Relaxed structures: Fm-3m LiF(100) on Imma SiB3(100)

10 cells of LiF(100) on 1 of SiB3(100), with [01-3] along [001]; the film is strained by +0.0% and −1.1% in the plane and +0.6% along its normal. The learned potential PET-MAD placed the film on the substrate, for up to three pairs of terminations. DFT then relaxed up to 6 Å on each side of the interface, with the rest of the substrate held and the rest of the film rigid, and the same atoms of each slab alone.

The interface (144 B, 90 F, 90 Li and 48 Si atoms), relaxed in r2SCAN+rVV10:
372
Lattice="6.1996 0 0 0 12.5422 0 0 0 56" pbc="T T F"
Si 0.878 3.12 6.709
Si 5.349 9.391 6.695
B 5.392 0.054 7.178
B 5.416 6.2 7.175
B 0.81 6.325 7.183
B 0.786 12.472 7.179
B 0.09 1.461 7.567
B 0.117 4.791 7.578
B 6.113 7.732 7.568
B 6.087 11.064 7.576
B 1.468 0.83 8.473
B 4.787 1.018 8.452
Si 3.071 1.993 8.476
Si 3.091 4.279 8.498
B 4.809 5.244 8.454
B 1.488 5.439 8.485
B 4.734 7.1 8.471
B 1.415 7.292 8.454
Si 3.13 8.266 8.47
Si 3.109 10.549 8.497
B 1.392 11.515 8.456
B 4.713 11.708 8.479
B 0.035 1.424 9.402
B 0.052 4.848 9.409
B 6.164 7.695 9.402
B 6.149 11.119 9.407
B 5.236 0.046 9.917
B 5.247 6.225 9.916
B 0.963 6.318 9.919
B 0.952 12.495 9.916
Si 0.398 3.131 10.451
Si 5.808 9.403 10.451
Si 2.701 3.131 10.745
Si 3.504 9.402 10.744
B 4.063 0.028 11.18
B 4.067 6.243 11.178
B 2.137 6.299 11.181
B 2.132 12.514 11.179
B 3.08 1.409 11.725
B 3.081 4.861 11.724
B 3.12 7.68 11.725
B 3.12 11.132 11.724
B 1.681 0.869 12.641
B 4.488 0.934 12.641
Si 6.184 1.94 12.641
Si 6.184 4.332 12.641
B 4.488 5.337 12.641
B 1.681 5.402 12.641
B 4.519 7.14 12.641
B 1.712 7.205 12.641
Si 0.016 8.211 12.641
Si 0.016 10.603 12.641
B 1.712 11.608 12.641
B 4.519 11.673 12.641
B 3.084 1.414 13.567
B 3.084 4.857 13.567
B 3.116 7.685 13.567
B 3.116 11.128 13.567
B 4.062 0.02 14.104
B 2.137 6.291 14.104
B 4.062 6.251 14.104
B 2.137 12.522 14.104
Si 2.706 3.136 14.577
Si 3.494 9.407 14.577
Si 0.394 3.136 14.881
Si 5.806 9.407 14.881
B 5.237 0.02 15.354
B 0.963 6.291 15.354
B 5.237 6.251 15.354
B 0.963 12.522 15.354
B 0.016 1.414 15.891
B 0.016 4.857 15.891
B 6.184 7.685 15.891
B 6.184 11.128 15.891
B 1.419 0.869 16.817
B 4.812 0.934 16.817
Si 3.116 1.94 16.817
Si 3.116 4.332 16.817
B 4.812 5.337 16.817
B 1.419 5.402 16.817
B 4.781 7.14 16.817
B 1.388 7.205 16.817
Si 3.084 8.211 16.817
Si 3.084 10.603 16.817
B 1.388 11.608 16.817
B 4.781 11.673 16.817
B 0.016 1.414 17.743
B 0.016 4.857 17.743
B 6.184 7.685 17.743
B 6.184 11.128 17.743
B 5.237 0.02 18.28
B 0.963 6.291 18.28
B 5.237 6.251 18.28
B 0.963 12.522 18.28
Si 0.394 3.136 18.753
Si 5.806 9.407 18.753
Si 2.706 3.136 19.057
Si 3.494 9.407 19.057
B 4.062 0.02 19.53
B 2.137 6.291 19.53
B 4.062 6.251 19.53
B 2.137 12.522 19.53
B 3.084 1.414 20.067
B 3.084 4.857 20.067
B 3.116 7.685 20.067
B 3.116 11.128 20.067
B 1.681 0.869 20.993
B 4.488 0.934 20.993
Si 6.184 1.94 20.993
Si 6.184 4.332 20.993
B 4.488 5.337 20.993
B 1.681 5.402 20.993
B 4.519 7.14 20.993
B 1.712 7.205 20.993
Si 0.016 8.211 20.993
Si 0.016 10.603 20.993
B 1.712 11.608 20.993
B 4.519 11.673 20.993
B 3.084 1.414 21.92
B 3.084 4.857 21.92
B 3.116 7.685 21.92
B 3.116 11.128 21.92
B 4.062 0.02 22.456
B 2.137 6.291 22.456
B 4.062 6.251 22.456
B 2.137 12.522 22.456
Si 2.706 3.136 22.929
Si 3.494 9.407 22.929
Si 0.394 3.136 23.234
Si 5.806 9.407 23.234
B 5.237 0.02 23.707
B 0.963 6.291 23.707
B 5.237 6.251 23.707
B 0.963 12.522 23.707
B 0.016 1.414 24.243
B 0.016 4.857 24.243
B 6.184 7.685 24.243
B 6.184 11.128 24.243
B 1.419 0.869 25.17
B 4.812 0.934 25.17
Si 3.116 1.94 25.17
Si 3.116 4.332 25.17
B 4.812 5.337 25.17
B 1.419 5.402 25.17
B 4.781 7.14 25.17
B 1.388 7.205 25.17
Si 3.084 8.211 25.17
Si 3.084 10.603 25.17
B 1.388 11.608 25.17
B 4.781 11.673 25.17
B 0.017 1.417 26.088
B 0.018 4.855 26.088
B 6.182 7.688 26.088
B 6.182 11.125 26.089
B 5.238 0.021 26.636
B 5.237 6.248 26.636
B 0.962 6.294 26.636
B 0.962 12.521 26.636
Si 0.371 3.136 27.09
Si 5.828 9.406 27.093
Si 2.686 3.136 27.381
Si 3.512 9.406 27.382
B 4.063 0.026 27.914
B 4.06 6.243 27.915
B 2.138 6.298 27.915
B 2.137 12.518 27.915
B 3.072 1.432 28.415
B 3.07 4.841 28.414
B 3.128 7.699 28.415
B 3.127 11.113 28.414
B 1.63 0.861 29.372
B 4.514 0.968 29.362
Si 6.193 2.012 29.377
Si 6.189 4.264 29.353
B 4.506 5.297 29.369
B 1.627 5.414 29.368
B 4.57 7.125 29.37
B 1.691 7.243 29.37
Si 0.009 8.277 29.36
Si 0.005 10.531 29.38
B 1.685 11.575 29.362
B 4.569 11.684 29.371
B 3.057 1.446 30.241
B 3.043 4.817 30.241
B 3.153 7.72 30.242
B 3.142 11.098 30.238
B 3.9 0.043 30.701
B 3.898 6.228 30.708
B 2.297 6.31 30.71
B 2.296 12.499 30.703
Si 2.526 3.126 31.171
Si 3.663 9.416 31.165
F 3.253 3.158 32.882
F 2.953 9.396 32.876
Li 3.76 1.136 33.323
Li 2.44 11.427 33.318
Li 0.001 0.009 33.425
Li 1.105 2.478 33.426
Li 5.06 3.805 33.397
Li 2.453 5.167 33.38
Li 3.746 7.39 33.387
Li 1.141 8.752 33.408
Li 5.096 10.08 33.429
F 1.852 0.704 33.525
F 5.541 1.874 33.454
F 0.66 4.414 33.498
F 4.362 5.601 33.549
Li 0.001 6.279 33.468
F 5.538 8.146 33.496
F 0.661 10.682 33.453
F 4.349 11.853 33.521
F 1.838 6.959 33.55
Li 1.866 0.642 35.428
F 3.709 1.289 35.432
Li 5.564 1.878 35.418
F 1.263 2.539 35.428
F 4.939 3.742 35.437
Li 0.629 4.404 35.434
F 2.496 4.994 35.441
F 3.703 7.566 35.441
Li 5.569 8.153 35.435
F 1.26 8.817 35.437
F 4.937 10.019 35.426
Li 0.636 10.682 35.419
F 2.491 11.268 35.432
Li 4.333 11.917 35.427
F 0 0.007 35.459
Li 4.342 5.638 35.451
F 6.199 6.28 35.486
Li 1.857 6.918 35.452
Li 3.104 3.139 35.564
Li 3.096 9.42 35.568
Li 6.199 0.008 37.427
F 1.863 0.637 37.437
Li 3.725 1.252 37.438
F 5.58 1.889 37.439
Li 1.229 2.512 37.44
Li 4.97 3.768 37.443
F 0.621 4.394 37.443
Li 2.475 5.031 37.444
F 4.335 5.649 37.444
Li 6.199 6.279 37.438
F 1.863 6.91 37.444
Li 3.724 7.526 37.444
F 5.577 8.165 37.443
Li 1.228 8.79 37.444
Li 4.97 10.047 37.441
F 0.619 10.669 37.439
Li 2.474 11.308 37.439
F 4.336 11.921 37.437
F 3.1 3.141 37.461
F 3.099 9.417 37.462
F 6.199 0.008 39.439
Li 1.859 0.635 39.439
F 3.719 1.262 39.439
Li 5.579 1.89 39.439
F 1.239 2.517 39.439
Li 3.099 3.144 39.439
F 4.959 3.771 39.439
Li 0.619 4.398 39.439
F 2.479 5.025 39.439
Li 4.339 5.652 39.439
F 6.199 6.279 39.439
Li 1.859 6.906 39.439
F 3.719 7.534 39.439
Li 5.579 8.161 39.439
F 1.239 8.788 39.439
Li 3.099 9.415 39.439
F 4.959 10.042 39.439
Li 0.619 10.669 39.439
F 2.479 11.296 39.439
Li 4.339 11.923 39.439
Li 6.199 0.008 41.435
F 1.859 0.635 41.435
Li 3.719 1.262 41.435
F 5.579 1.89 41.435
Li 1.239 2.517 41.435
F 3.099 3.144 41.435
Li 4.959 3.771 41.435
F 0.619 4.398 41.435
Li 2.479 5.025 41.435
F 4.339 5.652 41.435
Li 6.199 6.279 41.435
F 1.859 6.906 41.435
Li 3.719 7.534 41.435
F 5.579 8.161 41.435
Li 1.239 8.788 41.435
F 3.099 9.415 41.435
Li 4.959 10.042 41.435
F 0.619 10.669 41.435
Li 2.479 11.296 41.435
F 4.339 11.923 41.435
F 6.199 0.008 43.43
Li 1.859 0.635 43.43
F 3.719 1.262 43.43
Li 5.579 1.89 43.43
F 1.239 2.517 43.43
Li 3.099 3.144 43.43
F 4.959 3.771 43.43
Li 0.619 4.398 43.43
F 2.479 5.025 43.43
Li 4.339 5.652 43.43
F 6.199 6.279 43.43
Li 1.859 6.906 43.43
F 3.719 7.534 43.43
Li 5.579 8.161 43.43
F 1.239 8.788 43.43
Li 3.099 9.415 43.43
F 4.959 10.042 43.43
Li 0.619 10.669 43.43
F 2.479 11.296 43.43
Li 4.339 11.923 43.43
Li 6.199 0.008 45.426
F 1.859 0.635 45.426
Li 3.719 1.262 45.426
F 5.579 1.89 45.426
Li 1.239 2.517 45.426
F 3.099 3.144 45.426
Li 4.959 3.771 45.426
F 0.619 4.398 45.426
Li 2.479 5.025 45.426
F 4.339 5.652 45.426
Li 6.199 6.279 45.426
F 1.859 6.906 45.426
Li 3.719 7.534 45.426
F 5.579 8.161 45.426
Li 1.239 8.788 45.426
F 3.099 9.415 45.426
Li 4.959 10.042 45.426
F 0.619 10.669 45.426
Li 2.479 11.296 45.426
F 4.339 11.923 45.426
F 0.002 0.008 47.424
Li 1.863 0.637 47.434
F 3.722 1.262 47.424
Li 5.583 1.891 47.434
F 1.242 2.517 47.424
Li 3.103 3.145 47.434
F 4.962 3.771 47.424
Li 0.623 4.399 47.434
F 2.482 5.025 47.424
Li 4.343 5.654 47.434
F 0.002 6.279 47.424
Li 1.863 6.908 47.434
F 3.722 7.534 47.424
Li 5.583 8.162 47.434
F 1.242 8.788 47.424
Li 3.103 9.416 47.434
F 4.962 10.042 47.424
Li 0.623 10.67 47.434
F 2.482 11.296 47.424
Li 4.343 11.925 47.434
Li 0.001 0.008 49.375
Li 3.721 1.262 49.375
Li 1.241 2.516 49.375
Li 4.961 3.771 49.375
Li 2.481 5.025 49.375
Li 0.001 6.279 49.375
Li 3.721 7.533 49.375
Li 1.241 8.787 49.375
Li 4.961 10.042 49.375
Li 2.481 11.296 49.375
F 1.863 0.636 49.457
F 5.583 1.89 49.457
F 3.103 3.144 49.457
F 0.623 4.399 49.457
F 4.343 5.653 49.457
F 1.863 6.907 49.457
F 5.583 8.161 49.457
F 3.103 9.416 49.457
F 0.623 10.67 49.457
F 4.343 11.924 49.457

The strained slab of Fm-3m LiF(100) alone (90 F and 90 Li atoms), relaxed in r2SCAN+rVV10:
180
Lattice="6.1996 0 0 0 12.5422 0 0 0 30.24" pbc="T T F"
F 1.856 0.633 7.112
F 5.576 1.888 7.112
F 3.097 3.142 7.112
F 0.617 4.396 7.112
F 4.337 5.65 7.112
F 1.857 6.904 7.112
F 5.577 8.158 7.112
F 3.097 9.413 7.112
F 0.617 10.667 7.112
F 4.337 11.921 7.112
Li 6.196 0.005 7.172
Li 3.716 1.259 7.171
Li 1.236 2.514 7.17
Li 4.956 3.768 7.171
Li 2.476 5.021 7.171
Li 6.196 6.276 7.172
Li 3.717 7.531 7.171
Li 1.236 8.784 7.172
Li 4.957 10.04 7.171
Li 2.477 11.291 7.172
F 6.196 0.006 9.132
Li 1.855 0.633 9.119
F 3.716 1.26 9.132
Li 5.575 1.888 9.12
F 1.236 2.514 9.132
Li 3.096 3.141 9.122
F 4.956 3.769 9.132
Li 0.616 4.395 9.12
F 2.476 5.023 9.132
Li 4.335 5.649 9.119
F 6.196 6.277 9.132
Li 1.856 6.904 9.119
F 3.716 7.531 9.132
Li 5.575 8.158 9.119
F 1.236 8.785 9.132
Li 3.095 9.412 9.124
F 4.956 10.04 9.132
Li 0.616 10.666 9.12
F 2.476 11.294 9.132
Li 4.335 11.921 9.119
Li 6.194 0.006 11.127
F 1.855 0.633 11.128
Li 3.715 1.26 11.128
F 5.575 1.888 11.128
Li 1.234 2.514 11.128
F 3.095 3.142 11.128
Li 4.955 3.769 11.128
F 0.616 4.396 11.128
Li 2.474 5.024 11.128
F 4.335 5.65 11.128
Li 6.194 6.277 11.127
F 1.856 6.904 11.128
Li 3.715 7.53 11.128
F 5.575 8.159 11.128
Li 1.234 8.785 11.128
F 3.095 9.413 11.127
Li 4.955 10.04 11.127
F 0.616 10.667 11.128
Li 2.474 11.295 11.128
F 4.335 11.921 11.128
F 6.194 0.007 13.126
Li 1.854 0.634 13.126
F 3.714 1.261 13.126
Li 5.574 1.888 13.126
F 1.234 2.515 13.126
Li 3.094 3.142 13.126
F 4.954 3.769 13.126
Li 0.615 4.396 13.126
F 2.474 5.024 13.126
Li 4.334 5.651 13.126
F 6.194 6.278 13.126
Li 1.854 6.905 13.126
F 3.714 7.532 13.126
Li 5.574 8.159 13.126
F 1.234 8.786 13.126
Li 3.094 9.413 13.126
F 4.954 10.04 13.126
Li 0.615 10.667 13.126
F 2.474 11.294 13.126
Li 4.334 11.922 13.126
Li 6.194 0.007 15.122
F 1.854 0.634 15.122
Li 3.714 1.261 15.122
F 5.574 1.888 15.122
Li 1.234 2.515 15.122
F 3.094 3.142 15.122
Li 4.954 3.769 15.122
F 0.615 4.396 15.122
Li 2.474 5.024 15.122
F 4.334 5.651 15.122
Li 6.194 6.278 15.122
F 1.854 6.905 15.122
Li 3.714 7.532 15.122
F 5.574 8.159 15.122
Li 1.234 8.786 15.122
F 3.094 9.413 15.122
Li 4.954 10.04 15.122
F 0.615 10.667 15.122
Li 2.474 11.294 15.122
F 4.334 11.922 15.122
F 6.194 0.007 17.118
Li 1.854 0.634 17.118
F 3.714 1.261 17.118
Li 5.574 1.888 17.118
F 1.234 2.515 17.118
Li 3.094 3.142 17.118
F 4.954 3.769 17.118
Li 0.615 4.396 17.118
F 2.474 5.024 17.118
Li 4.334 5.651 17.118
F 6.194 6.278 17.118
Li 1.854 6.905 17.118
F 3.714 7.532 17.118
Li 5.574 8.159 17.118
F 1.234 8.786 17.118
Li 3.094 9.413 17.118
F 4.954 10.04 17.118
Li 0.615 10.667 17.118
F 2.474 11.294 17.118
Li 4.334 11.922 17.118
Li 6.194 0.007 19.113
F 1.854 0.634 19.113
Li 3.714 1.261 19.113
F 5.574 1.888 19.113
Li 1.234 2.515 19.113
F 3.094 3.142 19.113
Li 4.954 3.769 19.113
F 0.615 4.396 19.113
Li 2.474 5.024 19.113
F 4.334 5.651 19.113
Li 6.194 6.278 19.113
F 1.854 6.905 19.113
Li 3.714 7.532 19.113
F 5.574 8.159 19.113
Li 1.234 8.786 19.113
F 3.094 9.413 19.113
Li 4.954 10.04 19.113
F 0.615 10.667 19.113
Li 2.474 11.294 19.113
F 4.334 11.922 19.113
F 6.197 0.007 21.111
Li 1.858 0.635 21.121
F 3.717 1.261 21.111
Li 5.578 1.889 21.121
F 1.237 2.515 21.111
Li 3.098 3.144 21.121
F 4.957 3.769 21.111
Li 0.618 4.398 21.121
F 2.477 5.024 21.111
Li 4.338 5.652 21.121
F 6.197 6.278 21.111
Li 1.858 6.906 21.121
F 3.717 7.532 21.111
Li 5.578 8.16 21.121
F 1.237 8.786 21.111
Li 3.098 9.415 21.121
F 4.957 10.04 21.111
Li 0.618 10.669 21.121
F 2.477 11.295 21.111
Li 4.338 11.923 21.121
Li 6.196 0.006 23.062
F 1.859 0.634 23.144
Li 3.716 1.26 23.062
F 5.578 1.889 23.144
Li 1.236 2.515 23.062
F 3.099 3.143 23.144
Li 4.956 3.769 23.062
F 0.619 4.397 23.144
Li 2.476 5.023 23.062
F 4.338 5.651 23.144
Li 6.196 6.277 23.062
F 1.859 6.906 23.144
Li 3.716 7.532 23.062
F 5.578 8.16 23.144
Li 1.236 8.786 23.062
F 3.099 9.414 23.144
Li 4.956 10.04 23.062
F 0.619 10.668 23.144
Li 2.476 11.294 23.062
F 4.338 11.922 23.144

The interface (144 B, 90 F, 90 Li and 48 Si atoms), relaxed in r2SCAN+rVV10:
372
Lattice="6.1996 0 0 0 12.5422 0 0 0 57.6" pbc="T T F"
Si 3.209 9.412 7.246
Si 5.437 9.403 7.782
B 0.766 0.062 8.161
B 5.363 0.109 8.215
B 0.764 6.2 8.16
B 5.361 6.152 8.215
B 6.125 7.674 8.53
B 6.126 11.131 8.531
B 0.007 1.439 8.678
B 0.007 4.824 8.676
Si 3.087 8.169 9.268
Si 3.088 10.624 9.306
B 1.397 7.182 9.431
B 1.399 11.622 9.433
B 1.453 0.928 9.471
B 4.759 1.021 9.525
Si 3.089 2.025 9.504
Si 3.087 4.229 9.508
B 4.755 5.235 9.524
B 1.454 5.333 9.471
B 4.716 7.076 9.498
B 4.718 11.726 9.498
B 0.025 1.46 10.444
B 0.023 4.801 10.442
B 6.17 7.659 10.368
B 6.172 11.147 10.371
B 5.245 0.045 10.947
B 5.244 6.218 10.944
B 0.966 6.275 10.918
B 0.968 12.529 10.92
Si 5.812 9.402 11.393
Si 0.419 3.131 11.49
Si 3.485 9.407 11.651
Si 2.733 3.134 11.764
B 4.063 0.021 12.191
B 4.062 6.246 12.191
B 2.141 6.293 12.18
B 2.143 12.517 12.181
B 3.083 1.411 12.739
B 3.082 4.859 12.741
B 3.12 7.692 12.712
B 3.121 11.119 12.717
B 1.681 0.869 13.644
B 4.488 0.934 13.644
Si 6.184 1.94 13.644
Si 6.184 4.332 13.644
B 4.488 5.337 13.644
B 1.681 5.402 13.644
B 4.519 7.14 13.644
B 1.712 7.205 13.644
Si 0.016 8.211 13.644
Si 0.016 10.603 13.644
B 1.712 11.608 13.644
B 4.519 11.673 13.644
B 3.084 1.414 14.57
B 3.084 4.857 14.57
B 3.116 7.685 14.57
B 3.116 11.128 14.57
B 4.062 0.02 15.107
B 2.137 6.291 15.107
B 4.062 6.251 15.107
B 2.137 12.522 15.107
Si 2.706 3.136 15.58
Si 3.494 9.407 15.58
Si 0.394 3.136 15.885
Si 5.806 9.407 15.885
B 5.237 0.02 16.358
B 0.963 6.291 16.358
B 5.237 6.251 16.358
B 0.963 12.522 16.358
B 0.016 1.414 16.894
B 0.016 4.857 16.894
B 6.184 7.685 16.894
B 6.184 11.128 16.894
B 1.419 0.869 17.82
B 4.812 0.934 17.82
Si 3.116 1.94 17.82
Si 3.116 4.332 17.82
B 4.812 5.337 17.82
B 1.419 5.402 17.82
B 4.781 7.14 17.82
B 1.388 7.205 17.82
Si 3.084 8.211 17.82
Si 3.084 10.603 17.82
B 1.388 11.608 17.82
B 4.781 11.673 17.82
B 0.016 1.414 18.747
B 0.016 4.857 18.747
B 6.184 7.685 18.747
B 6.184 11.128 18.747
B 5.237 0.02 19.283
B 0.963 6.291 19.283
B 5.237 6.251 19.283
B 0.963 12.522 19.283
Si 0.394 3.136 19.756
Si 5.806 9.407 19.756
Si 2.706 3.136 20.061
Si 3.494 9.407 20.061
B 4.062 0.02 20.534
B 2.137 6.291 20.534
B 4.062 6.251 20.534
B 2.137 12.522 20.534
B 3.084 1.414 21.07
B 3.084 4.857 21.07
B 3.116 7.685 21.07
B 3.116 11.128 21.07
B 1.681 0.869 21.997
B 4.488 0.934 21.997
Si 6.184 1.94 21.997
Si 6.184 4.332 21.997
B 4.488 5.337 21.997
B 1.681 5.402 21.997
B 4.519 7.14 21.997
B 1.712 7.205 21.997
Si 0.016 8.211 21.997
Si 0.016 10.603 21.997
B 1.712 11.608 21.997
B 4.519 11.673 21.997
B 3.084 1.414 22.923
B 3.084 4.857 22.923
B 3.116 7.685 22.923
B 3.116 11.128 22.923
B 4.062 0.02 23.46
B 2.137 6.291 23.46
B 4.062 6.251 23.46
B 2.137 12.522 23.46
Si 2.706 3.136 23.933
Si 3.494 9.407 23.933
Si 0.394 3.136 24.237
Si 5.806 9.407 24.237
B 5.237 0.02 24.71
B 0.963 6.291 24.71
B 5.237 6.251 24.71
B 0.963 12.522 24.71
B 0.016 1.414 25.247
B 0.016 4.857 25.247
B 6.184 7.685 25.247
B 6.184 11.128 25.247
B 1.419 0.869 26.173
B 4.812 0.934 26.173
Si 3.116 1.94 26.173
Si 3.116 4.332 26.173
B 4.812 5.337 26.173
B 1.419 5.402 26.173
B 4.781 7.14 26.173
B 1.388 7.205 26.173
Si 3.084 8.211 26.173
Si 3.084 10.603 26.173
B 1.388 11.608 26.173
B 4.781 11.673 26.173
B 0.018 1.431 27.112
B 0.021 4.841 27.103
B 6.185 7.686 27.086
B 6.184 11.127 27.087
B 5.24 0.022 27.644
B 5.243 6.248 27.64
B 0.961 6.291 27.633
B 0.96 12.524 27.637
Si 5.844 9.407 28.074
Si 0.338 3.142 28.177
Si 3.534 9.406 28.348
Si 2.66 3.131 28.473
B 4.047 0.015 28.912
B 2.155 6.309 28.89
B 4.05 6.256 28.902
B 2.149 12.507 28.9
B 3.122 7.733 29.379
B 3.115 11.077 29.38
B 3.069 1.39 29.47
B 3.074 4.88 29.45
B 1.627 5.438 30.339
B 4.563 7.183 30.349
B 1.666 7.267 30.317
Si 6.198 8.295 30.337
Si 6.194 10.507 30.338
B 1.659 11.539 30.32
B 1.621 0.826 30.36
B 4.509 0.916 30.388
B 4.517 5.343 30.372
B 4.556 11.618 30.357
Si 6.192 4.34 30.464
Si 6.184 1.893 30.575
B 3.117 7.627 31.154
B 3.107 11.171 31.154
B 3.046 1.426 31.315
B 3.051 4.832 31.289
B 3.877 6.305 31.675
B 2.282 6.351 31.652
B 2.274 12.443 31.665
B 3.867 12.488 31.686
Si 2.551 3.142 32.254
Si 0.184 3.179 32.453
F 3.115 3.2 33.926
Li 5.237 4.066 34.779
Li 3.841 1.388 34.877
Li 2.557 5.451 34.911
F 4.435 5.84 34.908
F 1.956 7.204 34.944
Li 3.82 7.828 34.907
F 5.673 8.405 34.912
Li 1.337 9.062 34.933
F 3.201 9.675 34.924
Li 5.058 10.29 34.931
F 0.714 10.924 34.919
Li 2.572 11.529 34.893
F 4.444 12.153 34.93
Li 0.096 0.24 34.957
F 1.952 0.903 34.952
Li 1.214 2.688 34.967
F 0.831 4.672 35.028
Li 0.099 6.561 34.956
F 5.593 2.114 35.101
Li 1.957 0.874 36.924
F 3.78 1.55 36.939
F 1.385 2.788 36.924
F 5.032 4.023 36.924
Li 0.733 4.661 36.938
F 2.615 5.255 36.925
Li 4.45 5.901 36.906
F 0.105 6.537 36.939
Li 1.964 7.187 36.928
F 3.825 7.781 36.928
Li 5.678 8.424 36.915
F 1.339 9.05 36.941
Li 3.2 9.677 36.909
F 5.061 10.295 36.94
Li 0.722 10.924 36.918
F 2.58 11.556 36.94
Li 4.436 12.166 36.919
F 0.098 0.258 36.961
Li 5.65 2.138 36.965
Li 3.214 3.405 37.127
Li 0.104 0.254 38.935
F 1.958 0.901 38.945
F 5.678 2.156 38.937
F 0.729 4.655 38.933
F 4.446 5.909 38.941
Li 0.1 6.55 38.932
F 1.964 7.163 38.934
Li 3.825 7.8 38.929
F 5.683 8.418 38.938
Li 1.342 9.054 38.934
F 3.203 9.673 38.938
Li 5.061 10.298 38.933
F 0.721 10.928 38.944
Li 2.579 11.548 38.932
F 4.438 12.187 38.938
Li 3.817 1.499 38.953
Li 1.333 2.766 38.951
F 3.204 3.406 38.98
Li 5.075 4.045 38.952
Li 2.584 5.308 38.951
F 0.103 0.27 40.942
Li 1.962 0.897 40.942
F 3.822 1.524 40.942
Li 5.682 2.151 40.942
F 1.343 2.779 40.942
Li 3.202 3.406 40.942
F 5.062 4.033 40.942
Li 0.723 4.66 40.942
F 2.582 5.287 40.942
Li 4.442 5.914 40.942
F 0.103 6.541 40.942
Li 1.962 7.168 40.942
F 3.822 7.795 40.942
Li 5.682 8.422 40.942
F 1.343 9.05 40.942
Li 3.202 9.677 40.942
F 5.062 10.304 40.942
Li 0.723 10.931 40.942
F 2.582 11.558 40.942
Li 4.442 12.185 40.942
Li 0.103 0.27 42.938
F 1.962 0.897 42.938
Li 3.822 1.524 42.938
F 5.682 2.151 42.938
Li 1.343 2.779 42.938
F 3.202 3.406 42.938
Li 5.062 4.033 42.938
F 0.723 4.66 42.938
Li 2.582 5.287 42.938
F 4.442 5.914 42.938
Li 0.103 6.541 42.938
F 1.962 7.168 42.938
Li 3.822 7.795 42.938
F 5.682 8.422 42.938
Li 1.343 9.05 42.938
F 3.202 9.677 42.938
Li 5.062 10.304 42.938
F 0.723 10.931 42.938
Li 2.582 11.558 42.938
F 4.442 12.185 42.938
F 0.103 0.27 44.933
Li 1.962 0.897 44.933
F 3.822 1.524 44.933
Li 5.682 2.151 44.933
F 1.343 2.779 44.933
Li 3.202 3.406 44.933
F 5.062 4.033 44.933
Li 0.723 4.66 44.933
F 2.582 5.287 44.933
Li 4.442 5.914 44.933
F 0.103 6.541 44.933
Li 1.962 7.168 44.933
F 3.822 7.795 44.933
Li 5.682 8.422 44.933
F 1.343 9.05 44.933
Li 3.202 9.677 44.933
F 5.062 10.304 44.933
Li 0.723 10.931 44.933
F 2.582 11.558 44.933
Li 4.442 12.185 44.933
Li 0.103 0.27 46.929
F 1.962 0.897 46.929
Li 3.822 1.524 46.929
F 5.682 2.151 46.929
Li 1.343 2.779 46.929
F 3.202 3.406 46.929
Li 5.062 4.033 46.929
F 0.723 4.66 46.929
Li 2.582 5.287 46.929
F 4.442 5.914 46.929
Li 0.103 6.541 46.929
F 1.962 7.168 46.929
Li 3.822 7.795 46.929
F 5.682 8.422 46.929
Li 1.343 9.05 46.929
F 3.202 9.677 46.929
Li 5.062 10.304 46.929
F 0.723 10.931 46.929
Li 2.582 11.558 46.929
F 4.442 12.185 46.929
F 0.105 0.27 48.927
Li 1.966 0.899 48.937
F 3.825 1.525 48.927
Li 5.686 2.153 48.937
F 1.345 2.779 48.927
Li 3.206 3.407 48.937
F 5.065 4.033 48.927
Li 0.726 4.661 48.937
F 2.585 5.287 48.927
Li 4.446 5.915 48.937
F 0.105 6.541 48.927
Li 1.966 7.17 48.937
F 3.825 7.796 48.927
Li 5.686 8.424 48.937
F 1.345 9.05 48.927
Li 3.206 9.678 48.937
F 5.065 10.304 48.927
Li 0.726 10.932 48.937
F 2.585 11.558 48.927
Li 4.446 12.187 48.937
Li 0.105 0.27 50.878
Li 3.824 1.524 50.878
Li 1.345 2.778 50.878
Li 5.064 4.033 50.878
Li 2.584 5.287 50.878
Li 0.105 6.541 50.878
Li 3.824 7.795 50.878
Li 1.345 9.049 50.878
Li 5.064 10.304 50.878
Li 2.584 11.558 50.878
F 1.967 0.898 50.96
F 5.686 2.152 50.96
F 3.206 3.406 50.96
F 0.727 4.661 50.96
F 4.446 5.915 50.96
F 1.967 7.169 50.96
F 5.686 8.423 50.96
F 3.206 9.678 50.96
F 0.727 10.932 50.96
F 4.446 12.186 50.96
